Relaxed structures from a DFT study of C at the coincidence interface of Mo(110) with Ta-terminated WC-type TaN(0001)

They can include metastable forms and reference structures, such as a clean host or a free molecule. Learned potentials proposed many of the starting structures, and made any amorphous part.

A slab (CMo90N42Ta56), relaxed in r2SCAN with the first 43 atoms held:
189
Lattice="0 7.7175 0 -13.6428 0 0 0 0 35.09" pbc="T T F"
N -2.921 0.584 13.675
N -5.828 1.098 13.682
N -8.746 1.564 13.696
N -11.68 2.104 13.707
N -0.978 2.755 13.675
N -3.889 3.339 13.678
N -6.8 3.826 13.684
N -9.723 4.302 13.704
N -12.662 4.89 13.697
N -1.952 5.534 13.675
N -4.857 6.083 13.681
N -7.773 6.551 13.688
N -10.701 7.053 13.709
N 0 7.683 13.682
Ta -1.297 1.133 15.141
Ta -12.984 3.204 15.148
Ta -2.275 3.939 15.149
Ta -0.32 6.031 15.143
Ta -11.999 0.39 15.154
Ta -4.219 1.757 15.163
Ta -7.124 2.152 15.162
Ta -10.029 2.562 15.171
Ta -5.192 4.478 15.163
Ta -8.088 4.849 15.164
Ta -11.01 5.319 15.166
Ta -3.247 6.723 15.158
Ta -6.16 7.177 15.162
Ta -9.056 7.554 15.168
Mo -5.319 0.777 17.499
Mo -13.533 0.854 17.535
Mo -8.064 0.914 17.482
Mo -10.793 0.975 17.549
Mo -6.231 3.389 17.485
Mo -0.805 3.413 17.541
Mo -8.98 3.528 17.492
Mo -4.416 5.9 17.528
Mo -7.147 6.01 17.481
Mo -9.89 6.125 17.516
Mo -2.626 0.784 17.587
Mo -3.522 3.332 17.566
Mo -11.696 3.512 17.573
Mo -12.614 6.034 17.56
Mo -1.721 5.962 17.573
C -11.676 2.171 5.278
Ta -12.003 0.502 6.445
Ta -10.063 2.708 6.44
Ta -12.978 3.264 6.439
Ta -1.288 1.076 6.517
Ta -4.199 1.629 6.502
Ta -7.11 2.168 6.504
Ta -2.287 3.833 6.504
Ta -5.185 4.391 6.502
Ta -8.094 4.95 6.511
Ta -11.022 5.441 6.528
Ta -0.337 6.039 6.512
Ta -3.23 6.596 6.503
Ta -6.155 7.145 6.503
Ta -9.085 7.672 6.522
N -2.908 0.529 7.967
N -5.832 1.077 7.972
N -8.742 1.604 7.976
N -11.681 2.155 7.984
N -0.981 2.721 7.974
N -3.886 3.286 7.971
N -6.802 3.829 7.972
N -9.726 4.377 7.981
N -12.658 4.93 7.976
N -1.943 5.489 7.972
N -4.861 6.041 7.97
N -7.783 6.582 7.971
N -10.696 7.103 7.974
N -0.004 7.675 7.978
Ta -12.007 0.501 9.374
Ta -1.287 1.071 9.38
Ta -4.212 1.629 9.379
Ta -7.135 2.168 9.382
Ta -10.056 2.706 9.375
Ta -12.983 3.264 9.372
Ta -2.265 3.831 9.379
Ta -5.187 4.383 9.38
Ta -8.11 4.918 9.385
Ta -11.034 5.46 9.388
Ta -0.315 6.024 9.382
Ta -3.239 6.59 9.379
Ta -6.161 7.135 9.382
Ta -9.084 7.67 9.386
N -2.913 0.535 10.822
N -5.834 1.075 10.824
N -8.758 1.603 10.831
N -11.682 2.151 10.824
N -0.962 2.73 10.822
N -3.889 3.291 10.822
N -6.808 3.823 10.828
N -9.732 4.35 10.832
N -12.659 4.912 10.829
N -1.941 5.493 10.823
N -4.861 6.044 10.822
N -7.783 6.572 10.83
N -10.709 7.109 10.833
N -13.63 7.681 10.824
Ta -12.009 0.487 12.268
Ta -1.291 1.084 12.262
Ta -4.214 1.649 12.266
Ta -7.135 2.166 12.27
Ta -10.059 2.683 12.273
Ta -12.983 3.258 12.265
Ta -2.267 3.85 12.263
Ta -5.188 4.398 12.268
Ta -8.109 4.907 12.272
Ta -11.035 5.44 12.275
Ta -0.316 6.03 12.265
Ta -3.241 6.612 12.265
Ta -6.161 7.142 12.269
Ta -9.084 7.651 12.274
Mo -4.437 2.124 19.747
Mo -9.879 2.172 19.735
Mo -7.158 2.151 19.709
Mo -10.793 4.746 19.747
Mo -8.065 4.734 19.712
Mo -5.345 4.704 19.73
Mo -8.972 7.314 19.721
Mo -6.251 7.285 19.715
Mo -1.697 2.128 19.784
Mo -12.622 2.163 19.781
Mo -13.53 4.724 19.797
Mo -2.609 4.694 19.77
Mo -11.709 7.316 19.762
Mo -3.524 7.266 19.759
Mo -0.79 7.284 19.798
Mo -13.524 0.86 21.992
Mo -10.793 0.868 21.975
Mo -8.071 0.864 21.955
Mo -5.349 0.851 21.962
Mo -2.622 0.854 21.989
Mo -11.7 3.437 21.984
Mo -8.978 3.44 21.96
Mo -6.258 3.428 21.956
Mo -3.531 3.422 21.981
Mo -0.797 3.432 21.993
Mo -12.61 6.006 21.989
Mo -9.885 6.015 21.967
Mo -7.165 6.005 21.954
Mo -4.44 5.994 21.971
Mo -1.711 6.003 21.993
Mo -12.617 2.144 24.214
Mo -9.887 2.144 24.204
Mo -7.162 2.146 24.199
Mo -4.438 2.146 24.205
Mo -1.706 2.144 24.215
Mo -13.527 4.716 24.215
Mo -10.797 4.717 24.209
Mo -8.07 4.718 24.198
Mo -5.348 4.719 24.201
Mo -2.617 4.717 24.214
Mo -11.707 7.289 24.213
Mo -8.978 7.29 24.2
Mo -6.256 7.291 24.2
Mo -3.528 7.29 24.21
Mo -0.795 7.289 24.215
Mo -10.796 0.856 26.448
Mo -8.072 0.857 26.442
Mo -5.348 0.855 26.444
Mo -8.979 3.429 26.444
Mo -6.256 3.428 26.442
Mo -3.531 3.429 26.448
Mo -9.887 6.001 26.446
Mo -7.164 6.001 26.441
Mo -4.44 6.001 26.446
Mo -13.529 0.856 26.454
Mo -2.621 0.856 26.45
Mo -11.706 3.428 26.451
Mo -0.797 3.429 26.453
Mo -12.617 6.001 26.453
Mo -1.709 6.001 26.452
Mo -12.62 2.139 28.575
Mo -9.888 2.137 28.573
Mo -7.163 2.141 28.571
Mo -4.437 2.147 28.574
Mo -1.708 2.145 28.576
Mo -13.53 4.714 28.576
Mo -10.798 4.71 28.574
Mo -8.072 4.712 28.571
Mo -5.346 4.718 28.572
Mo -2.617 4.719 28.575
Mo -11.709 7.283 28.575
Mo -8.98 7.283 28.572
Mo -6.255 7.289 28.571
Mo -3.528 7.291 28.575
Mo -0.798 7.288 28.576

A slab (CMo90N42Ta56), relaxed in r2SCAN with the first 43 atoms held:
189
Lattice="0 7.7175 0 -13.6428 0 0 0 0 35.09" pbc="T T F"
N -2.921 0.584 13.675
N -5.828 1.098 13.682
N -8.746 1.564 13.696
N -11.68 2.104 13.707
N -0.978 2.755 13.675
N -3.889 3.339 13.678
N -6.8 3.826 13.684
N -9.723 4.302 13.704
N -12.662 4.89 13.697
N -1.952 5.534 13.675
N -4.857 6.083 13.681
N -7.773 6.551 13.688
N -10.701 7.053 13.709
N 0 7.683 13.682
Ta -1.297 1.133 15.141
Ta -12.984 3.204 15.148
Ta -2.275 3.939 15.149
Ta -0.32 6.031 15.143
Ta -11.999 0.39 15.154
Ta -4.219 1.757 15.163
Ta -7.124 2.152 15.162
Ta -10.029 2.562 15.171
Ta -5.192 4.478 15.163
Ta -8.088 4.849 15.164
Ta -11.01 5.319 15.166
Ta -3.247 6.723 15.158
Ta -6.16 7.177 15.162
Ta -9.056 7.554 15.168
Mo -5.319 0.777 17.499
Mo -13.533 0.854 17.535
Mo -8.064 0.914 17.482
Mo -10.793 0.975 17.549
Mo -6.231 3.389 17.485
Mo -0.805 3.413 17.541
Mo -8.98 3.528 17.492
Mo -4.416 5.9 17.528
Mo -7.147 6.01 17.481
Mo -9.89 6.125 17.516
Mo -2.626 0.784 17.587
Mo -3.522 3.332 17.566
Mo -11.696 3.512 17.573
Mo -12.614 6.034 17.56
Mo -1.721 5.962 17.573
Ta -12.003 0.514 6.506
Ta -1.284 1.071 6.501
Ta -4.21 1.624 6.5
Ta -7.134 2.17 6.505
Ta -10.056 2.718 6.508
Ta -12.978 3.272 6.504
Ta -2.259 3.829 6.5
Ta -5.185 4.379 6.502
Ta -8.108 4.925 6.506
Ta -11.029 5.474 6.507
Ta -0.309 6.03 6.503
Ta -3.235 6.586 6.5
Ta -6.16 7.134 6.503
Ta -9.082 7.68 6.507
N -2.911 0.523 7.968
N -5.835 1.071 7.971
N -8.758 1.614 7.976
N -11.68 2.165 7.975
N -0.961 2.725 7.97
N -3.886 3.28 7.968
N -6.809 3.824 7.972
N -9.732 4.368 7.977
N -12.655 4.924 7.974
N -1.936 5.484 7.968
N -4.86 6.035 7.969
N -7.784 6.577 7.974
N -10.706 7.125 7.976
N -13.629 7.683 7.971
Ta -12.007 0.506 9.383
Ta -1.288 1.07 9.376
Ta -4.213 1.625 9.376
Ta -7.136 2.166 9.381
Ta -10.059 2.708 9.386
Ta -12.982 3.266 9.381
Ta -2.263 3.829 9.376
Ta -5.187 4.379 9.378
Ta -8.11 4.918 9.383
Ta -11.033 5.465 9.385
Ta -0.314 6.027 9.378
Ta -3.238 6.587 9.376
Ta -6.162 7.132 9.379
Ta -9.085 7.671 9.385
N -2.913 0.534 10.819
N -5.835 1.074 10.823
N -8.758 1.602 10.832
N -11.682 2.153 10.831
N -0.964 2.729 10.821
N -3.887 3.29 10.819
N -6.809 3.822 10.825
N -9.733 4.354 10.833
N -12.657 4.916 10.827
N -1.939 5.491 10.819
N -4.861 6.042 10.821
N -7.783 6.57 10.829
N -10.707 7.11 10.833
N -13.632 7.681 10.823
Ta -12.009 0.488 12.272
Ta -1.292 1.083 12.262
Ta -4.215 1.648 12.265
Ta -7.134 2.166 12.27
Ta -10.059 2.683 12.277
Ta -12.984 3.258 12.269
Ta -2.267 3.85 12.262
Ta -5.187 4.398 12.267
Ta -8.109 4.907 12.272
Ta -11.034 5.44 12.276
Ta -0.317 6.03 12.265
Ta -3.241 6.611 12.264
Ta -6.16 7.142 12.268
Ta -9.084 7.651 12.275
Mo -4.434 2.129 19.749
Mo -9.877 2.176 19.733
Mo -7.155 2.156 19.707
Mo -8.061 4.738 19.712
Mo -5.342 4.707 19.73
Mo -10.791 4.751 19.746
Mo -8.969 7.317 19.721
Mo -6.247 7.289 19.718
Mo -1.696 2.133 19.785
Mo -12.622 2.17 19.781
Mo -13.528 4.729 19.796
Mo -2.608 4.699 19.771
Mo -11.708 7.323 19.761
Mo -3.522 7.27 19.759
Mo -0.791 7.289 19.8
Mo -13.525 0.874 21.996
Mo -10.79 0.877 21.973
Mo -8.065 0.871 21.953
Mo -5.345 0.856 21.961
Mo -2.622 0.866 21.994
Mo -11.696 3.447 21.983
Mo -8.973 3.447 21.959
Mo -6.249 3.434 21.961
Mo -3.527 3.431 21.988
Mo -0.798 3.443 21.998
Mo -12.609 6.016 21.987
Mo -9.88 6.023 21.965
Mo -7.156 6.009 21.957
Mo -4.432 5.999 21.976
Mo -1.707 6.016 21.993
Mo -12.616 2.169 24.215
Mo -9.879 2.155 24.195
Mo -7.157 2.154 24.193
Mo -4.429 2.161 24.218
Mo -1.705 2.17 24.231
Mo -13.52 4.734 24.209
Mo -10.792 4.732 24.2
Mo -8.059 4.719 24.199
Mo -5.337 4.72 24.216
Mo -2.615 4.728 24.227
Mo -11.699 7.309 24.204
Mo -8.973 7.296 24.191
Mo -6.251 7.286 24.193
Mo -3.522 7.303 24.208
Mo -0.787 7.32 24.208
Mo -5.38 0.819 26.405
Mo -10.794 0.877 26.437
Mo -8.078 0.854 26.432
Mo -8.979 3.436 26.428
Mo -11.692 3.453 26.435
Mo -12.597 6.034 26.444
Mo -9.875 6.011 26.434
Mo -7.16 5.985 26.444
Mo -1.662 6.07 26.413
Mo -13.518 0.904 26.457
Mo -2.626 0.888 26.472
Mo -6.247 3.414 26.462
Mo -3.523 3.445 26.477
Mo -0.792 3.475 26.473
Mo -4.419 6.001 26.468
Mo -4.632 1.862 28.625
Mo -9.91 2.146 28.573
Mo -7.254 2.132 28.574
Mo -12.603 2.188 28.587
Mo -1.745 2.234 28.584
Mo -10.76 4.734 28.574
Mo -8.075 4.699 28.584
Mo -5.293 4.664 28.579
Mo -13.424 4.754 28.58
Mo -2.404 5.037 28.63
Mo -6.329 7.223 28.594
Mo -11.69 7.329 28.578
Mo -8.982 7.27 28.576
Mo -3.519 7.309 28.589
Mo -0.707 7.39 28.6
C -3.518 3.449 29.029
